Relaxed structures from a DFT study of these cases:
- Si in place of one Al atom in the top plane of the Al-terminated θ-CuAl2(001) surface
- Si in place of one Al atom 2.3 Å below the Al-terminated θ-CuAl2(001) surface
- Si in place of one Al atom 4.7 Å below the Al-terminated θ-CuAl2(001) surface

They can include metastable forms, forms that only their symmetry keeps from distorting, and reference structures, such as a clean host or a free molecule. Many lattices were held, and may come from another functional. Learned potentials proposed many of the starting structures, and made any amorphous part.

A slab (47 Al, 20 Cu and 1 Si atoms), relaxed in rev-vdW-DF2 with the first 24 atoms held:
68
Lattice="8.5418 0 0 0 8.5418 0 0 0 25.7" pbc="T T F"
Al 2.135 0.783 5.5
Al 5.054 2.135 5.5
Al 7.758 2.135 5.5
Al 2.135 3.488 5.5
Al 6.406 5.054 5.5
Al 0.783 6.406 5.5
Al 3.488 6.406 5.5
Al 6.406 7.758 5.5
Cu 0 0 6.717
Cu 4.271 0 6.717
Cu 0 4.271 6.717
Cu 4.271 4.271 6.717
Al 6.406 0.783 7.934
Al 0.783 2.135 7.934
Al 3.488 2.135 7.934
Al 6.406 3.488 7.934
Al 2.135 5.054 7.934
Al 5.054 6.406 7.934
Al 7.758 6.406 7.934
Al 2.135 7.758 7.934
Cu 0 0 9.15
Cu 4.271 0 9.15
Cu 0 4.271 9.15
Cu 4.271 4.271 9.15
Al 2.136 0.779 10.369
Al 5.039 2.135 10.365
Al 7.768 2.135 10.361
Al 2.136 3.493 10.369
Al 6.406 5.046 10.366
Al 0.779 6.406 10.362
Al 3.5 6.406 10.366
Al 6.406 7.768 10.366
Cu -0.001 0.002 11.564
Cu 4.271 4.274 11.566
Cu 8.541 4.27 11.564
Cu 4.27 8.539 11.566
Al 6.403 0.785 12.733
Al 0.792 2.136 12.744
Al 6.403 3.484 12.733
Al 2.137 5.048 12.749
Al 7.76 6.407 12.739
Al 2.137 7.764 12.749
Al 3.496 2.136 12.752
Al 5.051 6.407 12.758
Cu 0.009 0.007 13.985
Cu 4.272 0 13.993
Cu 0.009 4.265 13.984
Cu 4.272 4.271 13.994
Al 6.418 5.033 15.123
Al 0.798 6.408 15.127
Al 6.419 7.787 15.128
Al 2.152 0.784 15.168
Al 5.059 2.137 15.156
Al 7.763 2.137 15.155
Al 2.153 3.486 15.171
Al 3.476 6.408 15.164
Cu 8.538 0.009 16.475
Cu 0 4.264 16.471
Cu 4.289 4.313 16.514
Cu 4.291 8.505 16.515
Si 5.288 6.408 17.184
Al 6.417 0.845 17.443
Al 0.87 2.136 17.428
Al 6.42 3.445 17.444
Al 7.789 6.405 17.437
Al 3.498 2.139 17.472
Al 2.112 5.099 17.457
Al 2.111 7.727 17.461

A slab (47 Al, 20 Cu and 1 Si atoms), relaxed in rev-vdW-DF2 with the first 24 atoms held:
68
Lattice="8.5418 0 0 0 8.5418 0 0 0 25.7" pbc="T T F"
Al 2.135 0.783 5.5
Al 5.054 2.135 5.5
Al 7.758 2.135 5.5
Al 2.135 3.488 5.5
Al 6.406 5.054 5.5
Al 0.783 6.406 5.5
Al 3.488 6.406 5.5
Al 6.406 7.758 5.5
Cu 0 0 6.717
Cu 4.271 0 6.717
Cu 0 4.271 6.717
Cu 4.271 4.271 6.717
Al 6.406 0.783 7.934
Al 0.783 2.135 7.934
Al 3.488 2.135 7.934
Al 6.406 3.488 7.934
Al 2.135 5.054 7.934
Al 5.054 6.406 7.934
Al 7.758 6.406 7.934
Al 2.135 7.758 7.934
Cu 0 0 9.15
Cu 4.271 0 9.15
Cu 0 4.271 9.15
Cu 4.271 4.271 9.15
Al 2.129 0.777 10.362
Al 5.044 2.136 10.375
Al 7.755 2.136 10.368
Al 2.129 3.496 10.364
Al 6.4 5.046 10.367
Al 0.772 6.405 10.371
Al 3.486 6.406 10.358
Al 6.4 7.764 10.364
Cu 4.263 0.001 11.562
Cu 4.262 4.269 11.565
Cu 8.526 4.273 11.575
Cu 8.526 8.538 11.571
Al 3.469 2.135 12.749
Al 2.119 5.049 12.728
Al 2.12 7.755 12.719
Al 6.383 0.779 12.756
Al 0.757 2.135 12.752
Al 6.383 3.494 12.761
Al 5.011 6.404 12.753
Al 7.735 6.404 12.753
Cu 4.22 4.278 14
Cu 8.524 4.302 14.007
Cu 4.221 8.532 13.991
Cu 8.524 8.509 13.997
Al 7.695 2.132 15.142
Al 2.107 0.796 15.156
Al 4.993 2.133 15.164
Al 2.105 3.474 15.171
Al 6.342 5.051 15.166
Si 0.746 6.406 15.186
Al 3.36 6.406 15.152
Al 6.344 7.749 15.153
Cu 4.193 4.296 16.505
Cu 8.49 4.261 16.474
Cu 4.199 8.513 16.49
Cu 8.491 8.54 16.457
Al 6.343 0.807 17.437
Al 0.781 2.126 17.433
Al 6.337 3.433 17.437
Al 5.111 6.407 17.432
Al 3.411 2.129 17.464
Al 2.052 5.089 17.495
Al 7.766 6.404 17.467
Al 2.06 7.765 17.505

A slab (47 Al, 20 Cu and 1 Si atoms), relaxed in rev-vdW-DF2 with the first 24 atoms held:
68
Lattice="8.5418 0 0 0 8.5418 0 0 0 25.7" pbc="T T F"
Al 2.135 0.783 5.5
Al 5.054 2.135 5.5
Al 7.758 2.135 5.5
Al 2.135 3.488 5.5
Al 6.406 5.054 5.5
Al 0.783 6.406 5.5
Al 3.488 6.406 5.5
Al 6.406 7.758 5.5
Cu 0 0 6.717
Cu 4.271 0 6.717
Cu 0 4.271 6.717
Cu 4.271 4.271 6.717
Al 6.406 0.783 7.934
Al 0.783 2.135 7.934
Al 3.488 2.135 7.934
Al 6.406 3.488 7.934
Al 2.135 5.054 7.934
Al 5.054 6.406 7.934
Al 7.758 6.406 7.934
Al 2.135 7.758 7.934
Cu 0 0 9.15
Cu 4.271 0 9.15
Cu 0 4.271 9.15
Cu 4.271 4.271 9.15
Al 6.408 5.041 10.335
Al 6.408 7.772 10.334
Al 2.143 0.775 10.375
Al 5.053 2.136 10.368
Al 7.779 2.136 10.371
Al 2.143 3.495 10.374
Al 0.778 6.406 10.384
Al 3.515 6.406 10.38
Cu 0 4.294 11.573
Cu 4.301 4.281 11.568
Cu 0 8.519 11.572
Cu 4.301 8.531 11.568
Al 0.801 2.135 12.749
Si 7.76 6.406 12.742
Al 6.413 0.792 12.758
Al 3.52 2.135 12.758
Al 6.412 3.481 12.759
Al 2.172 5.048 12.756
Al 5.171 6.406 12.753
Al 2.172 7.766 12.756
Cu 0.001 4.293 13.981
Cu 4.303 4.287 13.997
Cu 0.001 8.521 13.979
Cu 4.304 8.527 13.996
Al 0.786 6.407 15.141
Al 2.151 0.782 15.157
Al 5.057 2.136 15.174
Al 7.761 2.136 15.158
Al 2.151 3.487 15.158
Al 6.414 5.048 15.203
Al 3.508 6.406 15.171
Al 6.414 7.759 15.201
Cu 0.012 4.271 16.472
Cu 4.277 4.27 16.501
Cu 0.01 8.538 16.47
Cu 4.277 8.54 16.499
Al 0.831 2.132 17.432
Al 2.137 5.096 17.444
Al 2.137 7.721 17.446
Al 6.42 0.82 17.454
Al 3.451 2.134 17.458
Al 6.42 3.443 17.456
Al 5.114 6.405 17.471
Al 7.748 6.404 17.459
